Relaxed structures from a DFT study of the intrinsic stacking fault on (1 1 1) with displacement vector 1/6[1 1 -2] in fcc Al

They can include metastable forms and reference structures, such as a clean host or a free molecule. Learned potentials proposed many of the starting structures, and made any amorphous part.

The faulted cell (Al18), relaxed in r2SCAN:
18
Lattice="2.8246 0 -0.0007 1.4123 2.4462 -0.0007 -1.4222 -0.8207 41.6103" pbc="T T T"
Al 0 0 0
Al 1.413 0.816 2.308
Al 2.825 1.631 4.616
Al 0 -0.001 6.917
Al 1.41 0.813 9.235
Al -0.007 -0.003 11.57
Al 1.404 0.812 13.888
Al 2.816 1.627 16.189
Al -0.009 -0.005 18.497
Al 1.402 0.81 20.805
Al 2.814 1.625 23.113
Al -0.012 -0.007 25.421
Al 1.401 0.808 27.722
Al 2.811 1.623 30.04
Al 1.395 0.807 32.375
Al 2.805 1.621 34.693
Al -0.02 -0.011 36.994
Al 1.392 0.804 39.302
